Relaxed structures: I4/mcm Zr2Si(001) on Fm-3m MgO(100)

1 cell of Zr2Si(001) on 5 of MgO(100), with [010] along [01-3]; the film is strained by +0.0% and +0.0% in the plane and +0.2% along its normal. The learned potential PET-MAD placed the film on the substrate, for up to three pairs of terminations. DFT then relaxed up to 6 Å on each side of the interface, with the rest of the substrate held and the rest of the film rigid, and the same atoms of each slab alone.

The interface (45 Mg, 45 O, 10 Si and 20 Zr atoms), relaxed in r2SCAN+rVV10:
120
Lattice="2.9591 5.9181 0 -5.9181 2.9591 0 0 0 44.8" pbc="T T F"
O -1.482 1.479 6.884
Mg -2.962 2.959 6.9
Mg -0.003 2.959 6.9
O -4.441 4.438 6.884
O -1.482 4.438 6.884
O 1.477 4.438 6.884
Mg -2.962 5.918 6.9
Mg -0.003 5.918 6.9
Mg 2.956 5.918 6.9
O -1.482 7.397 6.884
Mg -1.482 1.479 8.988
O -2.962 2.958 9.007
O -0.003 2.959 9.007
Mg -4.441 4.439 8.988
Mg -1.482 4.439 8.988
Mg 1.477 4.439 8.988
O -2.962 5.918 9.007
O -0.003 5.918 9.007
O 2.956 5.918 9.007
Mg -1.482 7.397 8.988
O -1.481 1.479 11.1
Mg -2.961 2.959 11.083
Mg -0.002 2.959 11.083
O -4.44 4.438 11.1
O -1.481 4.438 11.1
O 1.478 4.438 11.1
Mg -2.961 5.918 11.083
Mg -0.002 5.918 11.083
Mg 2.957 5.918 11.083
O -1.481 7.397 11.1
O 0 0 13.183
Mg -1.48 1.48 13.183
O -2.959 2.959 13.183
O 0 2.959 13.183
Mg -4.439 4.439 13.183
Mg -1.48 4.439 13.183
Mg 1.48 4.439 13.183
O -2.959 5.918 13.183
O 0 5.918 13.183
Mg -1.48 7.398 13.183
Mg 0 0 15.275
O -1.48 1.48 15.275
Mg -2.959 2.959 15.275
Mg 0 2.959 15.275
O -4.439 4.439 15.275
O -1.48 4.439 15.275
O 1.48 4.439 15.275
Mg -2.959 5.918 15.275
Mg 0 5.918 15.275
O -1.48 7.398 15.275
O 0 0 17.367
Mg -1.48 1.48 17.367
O -2.959 2.959 17.367
O 0 2.959 17.367
Mg -4.439 4.439 17.367
Mg -1.48 4.439 17.367
Mg 1.48 4.439 17.367
O -2.959 5.918 17.367
O 0 5.918 17.367
Mg -1.48 7.398 17.367
O -1.476 1.475 19.467
Mg -2.951 2.954 19.466
Mg -0.006 2.964 19.466
O -4.438 4.439 19.463
O -1.481 4.443 19.467
O 1.476 4.436 19.467
Mg -2.953 5.925 19.466
Mg 0.001 5.918 19.472
Mg 2.955 5.911 19.466
O -1.474 7.4 19.467
Mg -4.437 4.439 21.513
Mg -1.475 1.468 21.576
O -2.943 2.949 21.566
O -0.012 2.969 21.566
Mg -1.48 4.449 21.576
Mg 1.471 4.436 21.576
O -2.948 5.932 21.566
O 0.002 5.918 21.595
O 2.951 5.904 21.566
Mg -1.467 7.4 21.576
O -4.436 4.438 23.479
O -1.464 1.465 23.715
Mg -2.923 2.922 23.678
Mg -0.03 2.996 23.678
O 1.468 4.426 23.715
O -1.489 4.453 23.714
Mg 2.925 5.885 23.678
Mg -2.92 5.951 23.679
O -1.463 7.41 23.715
Mg 0.002 5.918 23.784
Si -4.436 4.438 25.317
Zr -1.062 1.507 26.265
Zr 1.511 4.023 26.267
Zr -1.892 4.409 26.268
Zr -1.505 7.812 26.265
Si 0.003 5.918 27.636
Si -4.436 4.438 27.715
Zr -2.867 2.484 28.934
Zr -0.086 3.433 28.934
Zr 2.488 5.828 28.934
Zr -2.482 6.007 28.933
Si -4.436 4.438 30.267
Si 0.003 5.918 30.256
Zr -1.009 1.562 31.581
Zr 1.566 3.97 31.581
Zr -1.945 4.354 31.58
Zr -1.56 7.866 31.581
Si -4.437 4.437 32.877
Si 0.001 5.918 32.919
Zr -2.878 2.49 34.242
Zr -0.074 3.428 34.242
Zr 2.492 5.841 34.245
Zr -2.489 5.995 34.243
Si -4.437 4.437 35.514
Si 0.003 5.917 35.556
Zr -0.989 1.528 36.796
Zr 1.529 3.945 36.795
Zr -1.967 4.394 36.795
Zr -1.518 7.884 36.797
Si -4.433 4.436 37.962

The strained slab of I4/mcm Zr2Si(001) alone (10 Si and 20 Zr atoms), relaxed in r2SCAN+rVV10:
30
Lattice="2.9591 5.9181 0 -5.9181 2.9591 0 0 0 25.92" pbc="T T F"
Si -4.434 4.439 6.551
Zr -0.997 1.521 7.732
Zr 1.526 3.961 7.732
Zr -1.953 4.396 7.732
Zr -1.517 7.875 7.732
Si -4.434 4.439 8.991
Si 0.004 5.918 8.962
Zr -2.88 2.493 10.286
Zr -0.07 3.425 10.286
Zr 2.497 5.844 10.286
Zr -2.489 5.992 10.286
Si 0.004 5.918 11.639
Si -4.434 4.439 11.653
Zr -1.007 1.563 12.962
Zr 1.567 3.971 12.962
Zr -1.943 4.355 12.962
Zr -1.558 7.867 12.962
Si -4.435 4.438 14.259
Si 0.003 5.918 14.3
Zr -2.877 2.491 15.623
Zr -0.072 3.429 15.623
Zr 2.494 5.842 15.626
Zr -2.487 5.996 15.624
Si -4.435 4.437 16.895
Si 0.005 5.917 16.938
Zr -0.987 1.529 18.177
Zr 1.531 3.946 18.177
Zr -1.965 4.395 18.177
Zr -1.517 7.885 18.178
Si -4.431 4.436 19.344

The interface (45 Mg, 45 O, 10 Si and 20 Zr atoms), relaxed in r2SCAN+rVV10:
120
Lattice="2.9591 5.9181 0 -5.9181 2.9591 0 0 0 44.8" pbc="T T F"
O -1.482 1.479 6.985
Mg -2.962 2.959 7.001
Mg -0.003 2.959 7.001
O -4.441 4.438 6.985
O -1.482 4.438 6.985
O 1.477 4.438 6.985
Mg -2.962 5.918 7.001
Mg -0.003 5.918 7.001
Mg 2.956 5.918 7.001
O -1.482 7.397 6.985
Mg -1.482 1.479 9.089
O -2.962 2.958 9.107
O -0.003 2.959 9.107
Mg -4.441 4.439 9.089
Mg -1.482 4.439 9.089
Mg 1.477 4.439 9.089
O -2.962 5.918 9.107
O -0.003 5.918 9.107
O 2.956 5.918 9.107
Mg -1.482 7.397 9.089
O -1.481 1.479 11.201
Mg -2.961 2.959 11.183
Mg -0.002 2.959 11.183
O -4.44 4.438 11.201
O -1.481 4.438 11.201
O 1.478 4.438 11.201
Mg -2.961 5.918 11.183
Mg -0.002 5.918 11.183
Mg 2.957 5.918 11.183
O -1.481 7.397 11.201
O 0 0 13.283
Mg -1.48 1.48 13.283
O -2.959 2.959 13.283
O 0 2.959 13.283
Mg -4.439 4.439 13.283
Mg -1.48 4.439 13.283
Mg 1.48 4.439 13.283
O -2.959 5.918 13.283
O 0 5.918 13.283
Mg -1.48 7.398 13.283
Mg 0 0 15.376
O -1.48 1.48 15.376
Mg -2.959 2.959 15.376
Mg 0 2.959 15.376
O -4.439 4.439 15.376
O -1.48 4.439 15.376
O 1.48 4.439 15.376
Mg -2.959 5.918 15.376
Mg 0 5.918 15.376
O -1.48 7.398 15.376
O 0 0 17.468
Mg -1.48 1.48 17.468
O -2.959 2.959 17.468
O 0 2.959 17.468
Mg -4.439 4.439 17.468
Mg -1.48 4.439 17.468
Mg 1.48 4.439 17.468
O -2.959 5.918 17.468
O 0 5.918 17.468
Mg -1.48 7.398 17.468
Mg 0 0 19.569
O -1.474 1.48 19.569
Mg -2.961 2.954 19.566
Mg 0.005 2.957 19.566
O -4.438 4.433 19.569
O -1.479 4.438 19.57
O 1.48 4.443 19.569
Mg -2.963 5.92 19.566
Mg 0.002 5.923 19.566
O -1.484 7.397 19.569
Mg -1.479 4.438 21.646
Mg -1.469 1.48 21.671
O -2.971 2.942 21.66
O 0.018 2.946 21.66
O -5.917 2.959 21.708
Mg -4.438 4.429 21.671
Mg 1.48 4.448 21.671
O -2.975 5.931 21.66
O 0.014 5.935 21.66
Mg -1.488 7.397 21.671
O -1.479 4.438 23.642
Mg -2.946 2.969 23.748
Mg -0.009 2.971 23.748
Mg -2.948 5.906 23.749
Mg -0.011 5.907 23.749
O -1.462 1.516 23.816
O -4.4 4.422 23.816
O 1.443 4.454 23.816
O -1.495 7.36 23.816
Mg -5.917 2.958 23.886
Zr -1.536 1.871 26.211
Zr 1.088 4.379 26.212
Zr -4.043 4.496 26.211
Zr -1.419 7.003 26.213
Si -1.478 4.437 27.447
Si -5.916 2.958 27.542
Zr 0.084 2.501 28.854
Zr -3.414 2.876 28.854
Zr 0.459 5.998 28.853
Zr -3.038 6.373 28.853
Si -5.916 2.957 30.168
Si -1.477 4.437 30.171
Zr -1.56 1.941 31.488
Zr 1.019 4.356 31.488
Zr -3.973 4.519 31.488
Zr -1.396 6.933 31.488
Si -1.477 4.436 32.81
Si -2.957 8.875 32.814
Zr 0.088 2.491 34.15
Zr -3.421 2.872 34.149
Zr 0.466 6.002 34.148
Zr -3.043 6.38 34.15
Si -1.479 4.437 35.432
Si -2.957 8.875 35.433
Zr -1.488 1.966 36.778
Zr -3.948 4.445 36.782
Zr 0.989 4.43 36.781
Zr -1.466 6.905 36.78
Si -1.478 4.435 37.88
Si 2.958 5.916 37.88

The strained slab of I4/mcm Zr2Si(001) alone (10 Si and 20 Zr atoms), relaxed in r2SCAN+rVV10:
30
Lattice="2.9591 5.9181 0 -5.9181 2.9591 0 0 0 25.6" pbc="T T F"
Zr -1.537 1.948 6.988
Zr 1.013 4.373 6.988
Zr -3.962 4.498 6.988
Zr -1.413 6.922 6.988
Si -1.475 4.435 8.188
Si -2.954 8.874 8.19
Zr 0.072 2.486 9.519
Zr -3.425 2.888 9.518
Zr 0.475 5.982 9.519
Zr -3.022 6.385 9.519
Si -1.475 4.435 10.876
Si -2.954 8.874 10.873
Zr -1.557 1.939 12.195
Zr 1.021 4.354 12.196
Zr -3.971 4.517 12.196
Zr -1.393 6.931 12.196
Si -1.475 4.435 13.517
Si -2.955 8.873 13.521
Zr 0.091 2.489 14.857
Zr -3.419 2.871 14.857
Zr 0.468 6.001 14.856
Zr -3.04 6.378 14.858
Si -1.476 4.435 16.14
Si -2.955 8.873 16.141
Zr -1.486 1.964 17.486
Zr -3.945 4.443 17.489
Zr 0.992 4.428 17.489
Zr -1.463 6.903 17.488
Si -1.476 4.434 18.588
Si -2.957 8.874 18.588

The interface (45 Mg, 45 O, 10 Si and 20 Zr atoms), relaxed in r2SCAN+rVV10:
120
Lattice="2.9591 5.9181 0 -5.9181 2.9591 0 0 0 44.8" pbc="T T F"
O -1.482 1.479 7.088
Mg -2.962 2.959 7.103
Mg -0.003 2.959 7.103
O -4.441 4.438 7.088
O -1.482 4.438 7.088
O 1.477 4.438 7.088
Mg -2.962 5.918 7.103
Mg -0.003 5.918 7.103
Mg 2.956 5.918 7.103
O -1.482 7.397 7.088
Mg -1.482 1.479 9.192
O -2.962 2.958 9.21
O -0.003 2.959 9.21
Mg -4.441 4.439 9.192
Mg -1.482 4.439 9.192
Mg 1.477 4.439 9.192
O -2.962 5.918 9.21
O -0.003 5.918 9.21
O 2.956 5.918 9.21
Mg -1.482 7.397 9.192
O -1.481 1.479 11.304
Mg -2.961 2.959 11.286
Mg -0.002 2.959 11.286
O -4.44 4.438 11.304
O -1.481 4.438 11.304
O 1.478 4.438 11.304
Mg -2.961 5.918 11.286
Mg -0.002 5.918 11.286
Mg 2.957 5.918 11.286
O -1.481 7.397 11.304
O 0 0 13.386
Mg -1.48 1.48 13.386
O -2.959 2.959 13.386
O 0 2.959 13.386
Mg -4.439 4.439 13.386
Mg -1.48 4.439 13.386
Mg 1.48 4.439 13.386
O -2.959 5.918 13.386
O 0 5.918 13.386
Mg -1.48 7.398 13.386
Mg 0 0 15.479
O -1.48 1.48 15.479
Mg -2.959 2.959 15.479
Mg 0 2.959 15.479
O -4.439 4.439 15.479
O -1.48 4.439 15.479
O 1.48 4.439 15.479
Mg -2.959 5.918 15.479
Mg 0 5.918 15.479
O -1.48 7.398 15.479
O 0 0 17.571
Mg -1.48 1.48 17.571
O -2.959 2.959 17.571
O 0 2.959 17.571
Mg -4.439 4.439 17.571
Mg -1.48 4.439 17.571
Mg 1.48 4.439 17.571
O -2.959 5.918 17.571
O 0 5.918 17.571
Mg -1.48 7.398 17.571
O -1.479 1.48 19.666
Mg -2.958 2.961 19.671
Mg 0.002 2.958 19.671
O -4.439 4.436 19.671
O -1.476 4.438 19.671
O 1.477 4.439 19.671
Mg -2.959 5.918 19.673
Mg -0.001 5.919 19.671
Mg 2.959 5.916 19.671
O -1.479 7.401 19.671
O -0.012 0.01 21.78
Mg -1.479 1.479 21.755
O -2.945 2.949 21.78
O -0.009 2.946 21.78
Mg -4.452 4.432 21.771
Mg -1.473 4.424 21.771
Mg 1.474 4.453 21.771
O -2.959 5.918 21.752
O 0.011 5.931 21.78
Mg -1.465 7.404 21.771
O -4.472 4.439 23.843
O -1.48 4.405 23.842
O 1.481 4.472 23.842
Mg -2.959 5.918 23.795
O -1.445 7.397 23.842
Mg -3.005 3.025 23.927
Mg 0.067 3.006 23.927
Mg -0.065 5.872 23.927
Mg -2.912 8.811 23.926
O -1.478 1.479 24.067
Si -1.476 1.479 25.907
Si -2.953 5.918 26.408
Zr -1.438 3.92 27.262
Zr -4.952 4.402 27.261
Zr 1.448 4.956 27.262
Zr -0.957 7.434 27.263
Si -1.474 1.479 28.638
Si -2.955 5.918 28.707
Zr 0.459 3.046 29.923
Zr -3.041 3.413 29.923
Zr -0.45 5.83 29.923
Zr -2.867 8.422 29.923
Si -1.475 1.479 31.258
Si -2.954 5.917 31.254
Zr -1.393 3.975 32.58
Zr -4.896 4.357 32.58
Zr 1.402 4.901 32.579
Zr -1.011 7.479 32.579
Si -1.474 1.478 33.91
Si -2.953 5.917 33.912
Zr 0.477 3.022 35.252
Zr -3.018 3.431 35.254
Zr -0.466 5.855 35.251
Zr -2.89 8.403 35.254
Si -1.476 1.477 36.535
Si -2.954 5.917 36.537
Zr -1.391 3.97 37.76
Zr -4.903 4.359 37.757
Zr 1.397 4.903 37.759
Zr -1.009 7.479 37.758

The strained slab of I4/mcm Zr2Si(001) alone (10 Si and 20 Zr atoms), relaxed in r2SCAN+rVV10:
30
Lattice="2.9591 5.9181 0 -5.9181 2.9591 0 0 0 25.6" pbc="T T F"
Si -1.468 1.478 7.005
Si -2.948 5.917 7.005
Zr -1.45 3.95 8.121
Zr -4.915 4.419 8.122
Zr 1.474 4.925 8.121
Zr -0.981 7.414 8.121
Si -1.468 1.478 9.442
Si -2.948 5.917 9.442
Zr 0.476 3.043 10.742
Zr -3.033 3.422 10.741
Zr -0.453 5.832 10.741
Zr -2.863 8.412 10.742
Si -1.468 1.478 12.083
Si -2.948 5.917 12.079
Zr -1.386 3.974 13.405
Zr -4.89 4.356 13.405
Zr 1.409 4.901 13.404
Zr -1.005 7.478 13.404
Si -1.467 1.477 14.735
Si -2.947 5.916 14.737
Zr 0.483 3.022 16.077
Zr -3.011 3.43 16.079
Zr -0.46 5.854 16.076
Zr -2.884 8.402 16.079
Si -1.469 1.477 17.36
Si -2.948 5.916 17.362
Zr -1.384 3.969 18.584
Zr -4.897 4.359 18.582
Zr 1.404 4.902 18.584
Zr -1.003 7.478 18.583
